Relaxed structures from a DFT study of these cases:
- an O vacancy with 2 N in place of 2 O beside it near the interface of amorphous HfO2 on amorphous In3GaZn2O8
- an O vacancy near the interface of amorphous HfO2 on amorphous In3GaZn2O8

They can include metastable forms and reference structures, such as a clean host or a free molecule. Learned potentials proposed many of the starting structures, and made any amorphous part.

A periodic cell (Ga10Hf40In30N2O157Zn20), relaxed in r2SCAN:
259
Lattice="11 0 0 0 11 0 0 0 26.6804" pbc="T T T"
O 4.342 5.738 0.333
In 1.719 9.25 0.273
O 5.063 0.005 0.514
Ga 0.839 4.08 0.75
O 3.47 8.258 0.724
O 10.505 5.388 0.91
In 9.62 1.834 0.958
Zn 5.064 1.871 1.088
O 0.398 7.781 1.13
O 6.998 5.295 1.429
Zn 6.898 7.382 1.429
O 7.41 9.655 1.484
O 8.847 7.335 1.583
In 9.606 9.382 1.796
O 0.578 2.611 1.918
O 0.692 10.21 1.904
In 1.87 0.953 2.003
O 1.936 5.047 1.991
In 4.856 9.503 1.961
In 3.651 6.5 2.115
Zn 7.217 0.413 2.298
In 8.879 5.256 2.339
O 3.564 2.159 2.42
Ga 0.727 6.451 2.412
O 9.23 0.399 2.475
O 6.423 2.269 2.51
Zn 5.924 4.113 2.464
O 9.137 3.192 2.753
O 5.377 7.605 2.76
O 3.121 10.406 2.933
Zn 3.024 3.794 3.312
O 2.11 7.34 3.292
O 4.595 5.016 3.467
O 5.772 10.704 3.541
O 10.501 5.907 3.668
In 1.526 9.246 3.707
Zn 4.237 0.858 3.831
O 10.252 9.076 3.887
Zn 7.747 2.447 3.973
In 10.993 3.383 3.988
O 0.686 1.261 4.25
O 7.878 5.611 4.233
In 9.935 0.118 4.51
In 5.754 6.576 4.665
In 9.229 7.362 4.675
O 1.857 3.93 4.81
O 7.992 0.687 4.925
O 7.274 8.089 4.865
In 6.627 9.935 5.317
O 3.48 1.344 5.48
O 9.757 3.614 5.623
O 7.016 3.096 5.678
O 3.825 6.899 5.683
O 1.837 9.291 5.759
Ga 8.057 4.646 5.856
In 1.522 1.147 6.224
In 2.627 5.231 6.261
O 4.733 9.698 6.325
O 6.306 5.514 6.364
O 10.641 0.03 6.509
Ga 3.341 8.458 6.528
O 9.886 7.933 6.554
Ga 4.24 0.404 6.887
In 7.618 1.427 6.934
Zn 5.476 3.585 6.929
Zn 0.306 9.165 6.975
O 7.465 10.351 7.192
O 5.56 1.552 7.394
O 8.825 5.303 7.426
O 0.974 5.52 7.434
In 10.556 3.959 7.646
O 3.838 4.277 7.596
O 2.709 0.276 7.873
O 0.825 2.238 7.915
Ga 9.132 7.037 7.933
O 9.061 2.312 8.076
Zn 6.284 6.077 8.163
O 2.82 8.093 8.267
In 10.29 0.564 8.558
O 7.527 7.542 8.738
O 6.329 4.09 8.811
Zn 1.449 6.704 8.933
O 0.479 9.759 8.855
In 7.017 9.65 9.068
Zn 2.115 1.933 9.345
O 10.409 7.014 9.278
Zn 5.404 1.264 9.399
In 2.617 9.81 9.513
O 4.968 10.332 9.578
O 7.271 1.201 9.701
In 7.987 3.329 9.74
In 4.349 4.416 9.713
O 9.04 10.008 9.721
O 3.959 2.357 9.818
O 9.998 4.232 9.791
O 5.262 6.483 9.794
O 2.594 5.674 10.2
Ga 10.507 8.794 10.258
O 10.369 1.175 10.527
O 2.294 0.447 10.748
O 1.323 8.041 10.716
Ga 9.798 5.907 10.762
In 6.978 7.09 10.988
In 3.722 7.226 11.02
O 1.612 2.953 11.126
In 8.474 0.521 11.247
O 7.965 5.27 11.16
O 6.693 9.141 11.174
O 9.158 7.645 11.333
In 10.593 3.001 11.549
O 3.546 9.166 11.609
Ga 5.158 10.122 11.563
Zn 0.756 0.375 11.848
O 8.433 2.696 11.806
In 3.612 1.961 11.931
N 4.185 4.066 11.965
In 2.053 4.751 12.067
O 10.793 9.684 12.101
O 5.48 0.878 12.228
O 10.807 5.19 12.192
O 5.396 6.839 12.505
Zn 8.249 4.311 12.803
In 1.361 8.341 12.793
O 10.826 1.516 13.148
In 9.132 8.784 13.105
O 8.086 10.712 13.074
Ga 4.678 5.255 13.234
O 2.625 6.586 13.187
O 2.625 1.014 13.571
O 5.214 9.87 13.688
O 1.232 3.947 13.942
O 10.727 7.463 13.865
Zn 5.847 8.041 13.996
O 7.714 7.733 14.095
Hf 6.375 0.426 14.212
Zn 3.377 10.365 14.318
O 9.014 4.705 14.428
Hf 10.96 5.568 14.399
Zn 9.768 0.768 14.671
Hf 1.193 2.05 14.678
O 2.224 8.782 14.692
N 4.463 5.327 15.031
O 5.252 2.034 15.068
O 0.478 0.006 15.417
O 8.088 0.426 15.416
Hf 3.167 6.979 15.365
O 10.407 2.538 15.595
Zn 8.276 6.707 15.562
O 4.874 8.072 15.687
O 1.478 5.929 15.831
Hf 5.676 3.937 15.913
O 2.476 2.401 16.225
O 5.842 10.815 16.182
O 9.996 5.934 16.26
O 3.116 10.732 16.289
O 7.46 2.796 16.369
O 7.016 5.393 16.412
Hf 9.183 3.883 16.472
Hf 1.356 9.747 16.657
Hf 4.327 1.204 16.841
O 7.641 7.94 17.058
Hf 5.817 8.96 17.211
Hf 7.785 0.939 17.324
O 2.517 7.823 17.321
O 4.598 3.473 17.431
O 10.804 8.292 17.364
O 0.148 4.118 17.609
Hf 0.656 6.418 17.665
O 9.486 10.695 17.669
Hf 2.023 3.325 17.923
O 9.258 2.102 18.226
O 5.935 1.304 18.316
O 8.637 4.661 18.269
Hf 9.049 8.819 18.331
Hf 7.082 6.042 18.364
O 5.314 7.397 18.426
O 4.492 9.913 18.533
O 7.229 10.047 18.523
O 1.298 10.665 18.472
O 3.368 1.856 18.658
O 2.196 5.192 18.727
O 0.909 2.133 19.129
Hf 10.496 0.565 19.23
Hf 3.586 8.147 19.347
Hf 10.07 3.682 19.447
O 5.995 4.814 19.352
Hf 5.247 2.995 19.493
O 10.687 5.876 19.518
O 8.354 7.202 19.502
O 1.479 7.721 19.749
O 10.019 9.489 19.996
Hf 5.914 10.706 20.05
Hf 2.513 0.664 20.088
O 6.846 2.447 20.526
O 4.531 1.054 20.732
O 9.839 1.938 20.705
Hf 1.532 5.783 20.651
O 3.628 6.594 20.66
O 2.73 9.7 20.73
O 8.743 4.496 20.765
O 5.109 9.058 20.929
O 0.649 0.179 21.006
O 0.51 3.988 21.043
O 4.275 3.698 21.151
Hf 9.3 6.352 21.152
Hf 0.706 9.075 21.198
O 7.357 10.677 21.386
O 2.307 1.917 21.717
O 0.102 6.981 21.897
Hf 7.499 3.497 22.02
Hf 0.327 2.138 22.087
O 8.035 7.617 22.103
Hf 4.395 5.508 22.227
O 6.409 5.211 22.388
O 2.263 5.645 22.545
Hf 3.913 9.136 22.59
Hf 4.15 2.153 22.666
Hf 8.209 9.533 22.672
O 1.966 8.567 22.825
O 10.224 9.403 22.8
O 4.193 0.035 23.117
O 8.85 5.366 23.101
O 6.189 2.365 23.264
O 8.904 2.609 23.287
O 4.804 7.368 23.281
O 4.035 4.058 23.631
O 0.609 0.669 23.731
O 0.443 3.247 23.817
Hf 7.257 6.595 23.814
Hf 1.35 6.874 23.836
O 7.268 8.656 24.27
O 8.617 10.922 24.258
Hf 9.734 4.199 24.549
O 3.215 1.838 24.564
Hf 7.525 1.703 24.689
Hf 10.508 10.248 24.698
O 6.132 0.189 24.925
O 10.928 5.908 24.908
O 3.747 9.197 24.859
O 5.755 5.789 25.004
O 2.801 6.304 25.059
O 0.584 8.502 25.245
Hf 4.125 0.117 25.267
Hf 1.177 1.889 25.279
O 8.052 3.509 25.5
O 8.395 6.277 25.505
Hf 3.865 4.31 25.604
Hf 4.484 7.38 25.599
Hf 7.278 9.893 26.087
O 10.841 0.566 26.207
O 10.605 3.119 26.203
O 9.286 9.15 26.222
O 2.173 3.506 26.289
Zn 6.763 4.683 26.307
O 5.298 3.138 26.352
Hf 10.026 7.11 26.36
O 2.382 0.309 26.511
O 7.928 0.961 26.644
O 6.04 8.287 26.564

A periodic cell (Ga10Hf40In30N2O157Zn20, charge +1, net moment 1 μB), relaxed in r2SCAN:
259
Lattice="11 0 0 0 11 0 0 0 26.6804" pbc="T T T"
O 4.342 5.722 0.339
In 1.723 9.243 0.278
O 5.061 10.994 0.529
Ga 0.843 4.069 0.748
O 3.469 8.245 0.743
O 10.515 5.382 0.915
In 9.631 1.819 0.955
Zn 5.056 1.868 1.069
O 0.406 7.773 1.139
O 6.99 5.292 1.439
Zn 6.912 7.388 1.432
O 7.428 9.626 1.486
O 8.861 7.329 1.607
In 9.631 9.377 1.806
O 0.579 2.603 1.917
O 0.719 10.189 1.937
In 1.872 0.938 2.019
O 1.939 5.028 2.004
In 4.858 9.491 1.97
In 3.658 6.487 2.117
Zn 7.223 0.406 2.236
In 8.879 5.252 2.326
O 3.561 2.153 2.405
Ga 0.735 6.442 2.412
O 9.242 0.392 2.486
O 6.399 2.255 2.513
Zn 5.917 4.106 2.469
O 9.132 3.187 2.75
O 5.385 7.595 2.773
O 3.139 10.398 2.971
Zn 3.015 3.777 3.305
O 2.121 7.305 3.324
O 4.586 5.004 3.488
O 5.807 10.695 3.538
O 10.52 5.879 3.674
Zn 4.287 0.872 3.797
In 1.574 9.22 3.758
Zn 7.754 2.389 3.935
O 10.294 9.074 3.907
In 10.975 3.402 3.96
O 7.9 5.625 4.219
O 0.7 1.289 4.251
In 9.978 0.115 4.524
In 5.776 6.574 4.654
In 9.253 7.363 4.666
O 1.847 3.869 4.828
O 8.036 0.673 4.941
O 7.292 8.076 4.915
In 6.656 9.937 5.316
O 3.531 1.382 5.444
O 7.061 3.075 5.633
O 9.793 3.654 5.643
O 3.872 6.894 5.748
Ga 8.089 4.638 5.817
O 1.891 9.186 5.827
In 1.563 1.346 6.203
In 2.598 5.266 6.182
O 6.307 5.461 6.321
O 4.763 9.714 6.365
O 10.732 0.082 6.529
O 9.916 7.98 6.538
Ga 3.413 8.441 6.614
Zn 5.485 3.564 6.769
Ga 4.265 0.438 6.853
In 7.643 1.438 6.934
Zn 0.336 9.209 6.98
O 7.492 10.365 7.191
O 5.58 1.573 7.409
O 3.793 4.15 7.417
O 8.802 5.365 7.404
O 1.016 5.555 7.458
In 10.545 4.013 7.662
O 2.732 0.407 7.845
O 0.85 2.33 7.94
Ga 9.135 7.109 7.907
O 9.079 2.321 8.086
Zn 6.476 6.042 8.107
O 2.979 8.1 8.429
In 10.343 0.585 8.565
O 6.367 4.054 8.725
O 7.538 7.597 8.728
O 0.559 9.751 8.891
Zn 1.405 6.682 8.985
In 7.034 9.731 9.073
O 10.379 7.029 9.264
Zn 5.399 1.347 9.416
Zn 2.125 2.076 9.388
In 4.359 4.474 9.412
In 2.676 9.984 9.447
O 4.927 10.423 9.581
O 7.274 1.163 9.706
In 7.995 3.317 9.737
O 5.329 6.412 9.698
O 9.092 10.017 9.714
O 9.995 4.255 9.791
O 4.009 2.514 9.939
O 2.715 5.592 10.195
Ga 10.539 8.784 10.267
O 10.401 1.192 10.532
In 3.732 7.368 10.618
O 2.312 0.55 10.745
O 1.287 7.815 10.737
Ga 9.784 5.926 10.761
In 6.99 7.122 10.974
O 1.604 3.009 11.142
O 7.946 5.282 11.142
O 6.638 9.164 11.114
In 8.513 0.523 11.253
O 9.149 7.664 11.335
O 3.475 9.179 11.527
In 10.585 3.015 11.576
Ga 5.115 10.143 11.566
O 8.423 2.705 11.792
Zn 0.782 0.382 11.88
In 3.579 1.937 11.998
In 2.01 4.8 12.08
O 10.881 9.652 12.07
O 5.461 0.897 12.226
O 10.789 5.205 12.191
N 4.091 3.999 12.374
O 5.338 6.955 12.392
Zn 8.235 4.332 12.79
In 1.446 8.296 12.769
O 10.789 1.509 13.15
In 9.19 8.777 13.122
O 8.099 10.681 13.062
Ga 4.512 5.557 13.255
O 2.654 6.539 13.268
O 2.546 0.972 13.575
O 5.164 9.883 13.647
O 10.764 7.467 13.857
O 1.167 3.941 13.952
O 7.71 7.716 14.044
Zn 5.852 8.084 13.962
Hf 6.354 0.422 14.217
O 8.995 4.704 14.421
Hf 10.939 5.574 14.425
Zn 3.35 10.366 14.366
Zn 9.731 0.752 14.674
Hf 1.138 2.052 14.706
O 2.214 8.771 14.706
O 5.222 2.013 15.039
N 4.464 5.387 15.069
O 0.439 0.001 15.424
O 8.056 0.392 15.417
Zn 8.23 6.708 15.546
Hf 3.134 7.022 15.465
O 10.358 2.519 15.609
O 4.879 8.092 15.661
Hf 5.664 3.92 15.86
O 1.45 5.924 15.861
O 2.45 2.415 16.222
O 5.797 10.805 16.163
O 7.434 2.772 16.345
O 9.956 5.94 16.265
O 3.072 10.745 16.31
O 7.013 5.361 16.396
Hf 9.136 3.887 16.476
Hf 1.309 9.757 16.681
Hf 4.309 1.209 16.847
O 7.617 7.93 17.05
Hf 5.797 8.958 17.216
Hf 7.767 0.928 17.33
O 2.502 7.843 17.345
O 4.63 3.444 17.398
O 10.781 8.286 17.374
O 0.102 4.113 17.61
Hf 0.609 6.404 17.686
O 9.468 10.685 17.674
Hf 1.974 3.321 17.928
O 9.217 2.09 18.243
O 5.917 1.288 18.316
O 8.598 4.646 18.275
Hf 9.022 8.809 18.339
Hf 7.052 6.033 18.357
O 5.284 7.388 18.409
O 4.475 9.911 18.535
O 7.207 10.039 18.516
O 1.267 10.666 18.485
O 3.344 1.872 18.66
O 2.163 5.182 18.726
O 0.872 2.126 19.132
Hf 10.461 0.556 19.25
O 5.962 4.818 19.355
Hf 3.571 8.148 19.369
Hf 5.232 2.993 19.489
Hf 10.036 3.671 19.459
O 10.656 5.867 19.526
O 8.322 7.189 19.5
O 1.46 7.713 19.758
O 9.994 9.477 20.003
Hf 2.49 0.664 20.091
Hf 5.89 10.699 20.053
O 6.823 2.439 20.527
O 4.508 1.043 20.731
O 9.811 1.933 20.72
Hf 1.512 5.776 20.662
O 3.61 6.578 20.659
O 2.707 9.7 20.736
O 8.718 4.492 20.773
O 5.081 9.042 20.922
O 0.625 0.175 21.014
O 0.489 3.979 21.045
O 4.264 3.686 21.153
Hf 9.277 6.348 21.16
Hf 0.687 9.068 21.207
O 7.334 10.661 21.388
O 2.29 1.91 21.721
O 0.085 6.971 21.902
Hf 7.482 3.481 22.027
Hf 0.31 2.131 22.096
O 8.016 7.615 22.109
Hf 4.387 5.496 22.225
O 6.4 5.199 22.396
O 2.252 5.635 22.55
Hf 3.897 9.126 22.599
Hf 4.138 2.142 22.667
Hf 8.194 9.53 22.681
O 1.952 8.558 22.829
O 10.209 9.396 22.808
O 4.191 0.023 23.123
O 8.843 5.364 23.111
O 6.178 2.351 23.274
O 8.889 2.602 23.299
O 4.79 7.36 23.284
O 4.026 4.048 23.629
O 0.599 0.661 23.738
O 0.436 3.238 23.822
Hf 7.252 6.584 23.821
Hf 1.345 6.863 23.844
O 7.261 8.645 24.281
O 8.607 10.916 24.276
O 3.209 1.825 24.567
Hf 9.728 4.188 24.554
Hf 7.51 1.7 24.706
Hf 10.502 10.237 24.705
O 6.127 0.177 24.94
O 10.922 5.899 24.913
O 3.734 9.187 24.871
O 5.749 5.782 25.008
O 2.796 6.293 25.068
Hf 4.121 0.106 25.272
Hf 1.176 1.878 25.284
O 0.582 8.491 25.254
O 8.054 3.5 25.52
O 8.389 6.274 25.521
Hf 3.866 4.299 25.601
Hf 4.479 7.37 25.604
Hf 7.28 9.874 26.088
O 10.843 0.549 26.219
O 10.607 3.109 26.205
O 9.289 9.138 26.23
O 5.308 3.124 26.333
O 2.175 3.496 26.29
Zn 6.763 4.684 26.313
Hf 10.03 7.103 26.363
O 2.383 0.3 26.523
O 6.033 8.279 26.574
O 7.916 0.949 26.672

A periodic cell (Ga10Hf40In30N2O157Zn20, charge +1, net moment 1 μB), relaxed in r2SCAN:
259
Lattice="11 0 0 0 11 0 0 0 26.6804" pbc="T T T"
O 4.32 5.72 0.332
In 1.71 9.246 0.273
O 5.052 10.993 0.517
Ga 0.831 4.072 0.747
O 3.456 8.242 0.727
In 9.612 1.825 0.949
O 10.502 5.383 0.905
Zn 5.039 1.869 1.061
O 0.388 7.774 1.131
O 6.967 5.289 1.427
Zn 6.891 7.385 1.432
O 7.417 9.628 1.473
O 8.841 7.321 1.589
In 9.607 9.374 1.795
O 0.551 2.61 1.91
O 0.693 10.196 1.915
In 1.846 0.948 2.025
O 1.917 5.018 2.023
In 4.836 9.487 1.959
In 3.637 6.478 2.114
Zn 7.21 0.407 2.238
In 8.855 5.247 2.314
O 3.537 2.167 2.382
Ga 0.714 6.441 2.407
O 9.224 0.392 2.472
O 6.372 2.249 2.519
Zn 5.899 4.101 2.463
O 9.102 3.185 2.733
O 5.362 7.59 2.763
O 3.12 10.405 2.949
Zn 3.002 3.768 3.343
O 2.101 7.318 3.296
O 4.567 4.997 3.48
O 5.792 10.686 3.515
O 10.495 5.866 3.664
In 1.539 9.229 3.72
Zn 4.29 0.886 3.758
In 10.956 3.417 3.95
O 10.26 9.068 3.891
Zn 7.728 2.412 3.951
O 0.683 1.28 4.208
O 7.863 5.608 4.213
In 9.951 0.12 4.503
In 5.75 6.559 4.653
In 9.229 7.35 4.659
O 8.005 0.672 4.925
O 1.835 3.828 4.875
O 7.269 8.065 4.886
In 6.645 9.927 5.293
O 3.519 1.428 5.388
O 9.73 3.599 5.605
O 6.997 3.074 5.653
O 3.84 6.871 5.72
Ga 8.027 4.63 5.822
O 1.842 9.189 5.779
In 1.54 1.379 6.153
In 2.632 5.204 6.266
O 6.276 5.476 6.348
O 4.726 9.725 6.278
O 10.702 0.093 6.495
O 9.854 7.981 6.536
Ga 3.379 8.45 6.516
Ga 4.244 0.452 6.771
In 7.615 1.424 6.919
Zn 5.454 3.571 6.905
Zn 0.288 9.207 6.938
O 7.456 10.349 7.183
O 0.914 5.549 7.332
O 5.557 1.548 7.39
O 8.786 5.336 7.382
In 10.5 3.98 7.614
O 3.816 4.233 7.608
O 2.704 0.408 7.748
O 0.824 2.318 7.915
Ga 9.056 7.085 7.883
O 9.047 2.312 8.074
Zn 6.326 6.036 8.15
O 2.939 8.161 8.327
In 10.317 0.584 8.537
O 7.472 7.569 8.718
O 6.336 4.068 8.796
O 0.519 9.76 8.843
Zn 1.227 6.545 8.931
In 7.017 9.691 9.068
O 10.298 7.029 9.251
In 2.63 10.044 9.347
Zn 5.386 1.243 9.38
Zn 2.099 2.086 9.365
O 4.884 10.322 9.578
O 7.256 1.145 9.683
In 7.993 3.321 9.734
In 4.395 4.394 9.745
O 9.071 9.996 9.704
O 3.974 2.357 9.849
O 10.012 4.247 9.764
O 5.286 6.444 9.802
O 2.571 5.588 10.045
Ga 10.521 8.786 10.241
In 3.546 7.419 10.286
O 10.372 1.182 10.509
O 1.263 7.829 10.648
O 2.306 0.499 10.74
Ga 9.766 5.915 10.759
In 6.976 7.118 11
O 1.606 2.98 11.121
O 7.964 5.269 11.101
O 6.65 9.172 11.134
In 8.479 0.513 11.23
O 9.144 7.652 11.374
In 10.587 3.012 11.541
O 3.496 9.034 11.572
Ga 5.081 10.076 11.573
Zn 0.768 0.385 11.833
O 8.424 2.704 11.787
In 3.637 2.006 11.962
N 4.163 4.12 11.995
In 2.053 4.811 11.99
O 10.922 9.638 12.045
O 5.456 0.842 12.228
O 10.811 5.186 12.166
O 5.78 6.752 12.704
In 1.55 8.293 12.681
Zn 8.217 4.343 12.772
O 10.831 1.52 13.125
In 9.291 8.796 13.136
O 8.148 10.724 13.071
Ga 4.575 5.476 13.153
O 2.736 6.526 13.254
O 2.629 1.021 13.56
O 5.178 9.834 13.663
O 10.883 7.438 13.805
O 1.255 3.949 13.906
Zn 5.992 8.095 14.042
Hf 6.381 0.382 14.187
O 7.873 8.041 14.34
Zn 3.37 10.393 14.335
O 9.004 4.739 14.399
Hf 10.995 5.558 14.371
Zn 9.746 0.771 14.627
Hf 1.197 2.06 14.655
O 2.235 8.8 14.662
O 5.275 1.997 15.044
N 4.463 5.339 15.041
O 0.45 0.016 15.398
O 8.07 0.468 15.414
Hf 3.11 7.084 15.417
O 10.412 2.549 15.561
Zn 8.298 6.712 15.58
O 4.922 7.966 15.686
O 1.508 5.894 15.843
Hf 5.746 3.854 15.903
O 5.812 10.766 16.149
O 2.478 2.414 16.211
O 10.021 5.932 16.231
O 3.076 10.733 16.292
O 7.482 2.814 16.373
Hf 9.22 3.893 16.441
O 6.932 5.432 16.354
Hf 1.3 9.775 16.672
Hf 4.324 1.172 16.85
O 7.621 7.893 17.121
Hf 5.819 8.94 17.22
Hf 7.795 0.926 17.329
O 2.478 7.866 17.3
O 4.653 3.41 17.394
O 10.78 8.284 17.364
O 0.122 4.109 17.6
Hf 0.643 6.413 17.662
O 9.48 10.684 17.674
Hf 1.992 3.315 17.916
O 9.25 2.098 18.224
O 8.614 4.677 18.218
O 5.939 1.282 18.308
Hf 7.066 6.041 18.358
O 5.283 7.399 18.435
Hf 9.034 8.806 18.354
O 4.487 9.925 18.513
O 7.221 10.038 18.514
O 1.27 10.678 18.474
O 3.355 1.857 18.649
O 2.181 5.177 18.715
O 0.89 2.135 19.134
Hf 10.473 0.566 19.247
O 5.964 4.806 19.326
Hf 10.041 3.687 19.444
Hf 3.588 8.166 19.383
Hf 5.242 2.985 19.492
O 10.672 5.877 19.501
O 8.329 7.19 19.523
O 1.478 7.723 19.745
O 10.003 9.486 20.007
Hf 5.898 10.706 20.044
Hf 2.493 0.678 20.096
O 6.834 2.435 20.523
Hf 1.52 5.784 20.646
O 4.514 1.048 20.726
O 9.814 1.948 20.707
O 8.698 4.502 20.729
O 3.615 6.585 20.656
O 2.708 9.715 20.735
O 5.072 9.047 20.906
O 0.627 0.185 21.012
O 0.475 3.997 21.039
O 4.27 3.691 21.146
Hf 9.286 6.343 21.159
Hf 0.693 9.074 21.204
O 7.333 10.651 21.384
O 2.289 1.926 21.719
O 0.095 6.98 21.886
Hf 7.495 3.487 22.021
Hf 0.306 2.142 22.094
O 8.03 7.608 22.114
Hf 4.386 5.501 22.224
O 6.398 5.199 22.387
O 2.249 5.636 22.537
Hf 3.898 9.132 22.602
Hf 4.14 2.15 22.667
Hf 8.198 9.525 22.679
O 1.957 8.562 22.825
O 10.214 9.398 22.803
O 4.181 0.032 23.116
O 8.837 5.343 23.087
O 6.182 2.358 23.26
O 8.896 2.598 23.289
O 4.796 7.363 23.273
O 4.022 4.052 23.623
O 0.594 0.668 23.732
O 0.437 3.247 23.817
Hf 7.245 6.581 23.814
Hf 1.341 6.864 23.834
O 7.254 8.643 24.273
O 8.604 10.914 24.266
O 3.208 1.836 24.567
Hf 9.724 4.191 24.552
Hf 7.508 1.696 24.694
Hf 10.499 10.241 24.701
O 6.12 0.179 24.926
O 10.917 5.903 24.9
O 3.739 9.189 24.857
O 5.741 5.782 25.004
O 2.792 6.293 25.051
O 0.578 8.494 25.245
Hf 4.113 0.11 25.268
Hf 1.169 1.881 25.281
O 8.044 3.498 25.505
O 8.391 6.259 25.499
Hf 3.854 4.296 25.596
Hf 4.471 7.369 25.601
Hf 7.268 9.875 26.081
O 10.831 0.555 26.211
O 10.596 3.11 26.196
O 9.279 9.135 26.217
O 5.298 3.123 26.326
O 2.162 3.502 26.288
Zn 6.75 4.674 26.304
Hf 10.021 7.104 26.353
O 2.37 0.301 26.508
O 6.024 8.277 26.565
O 7.906 0.95 26.658
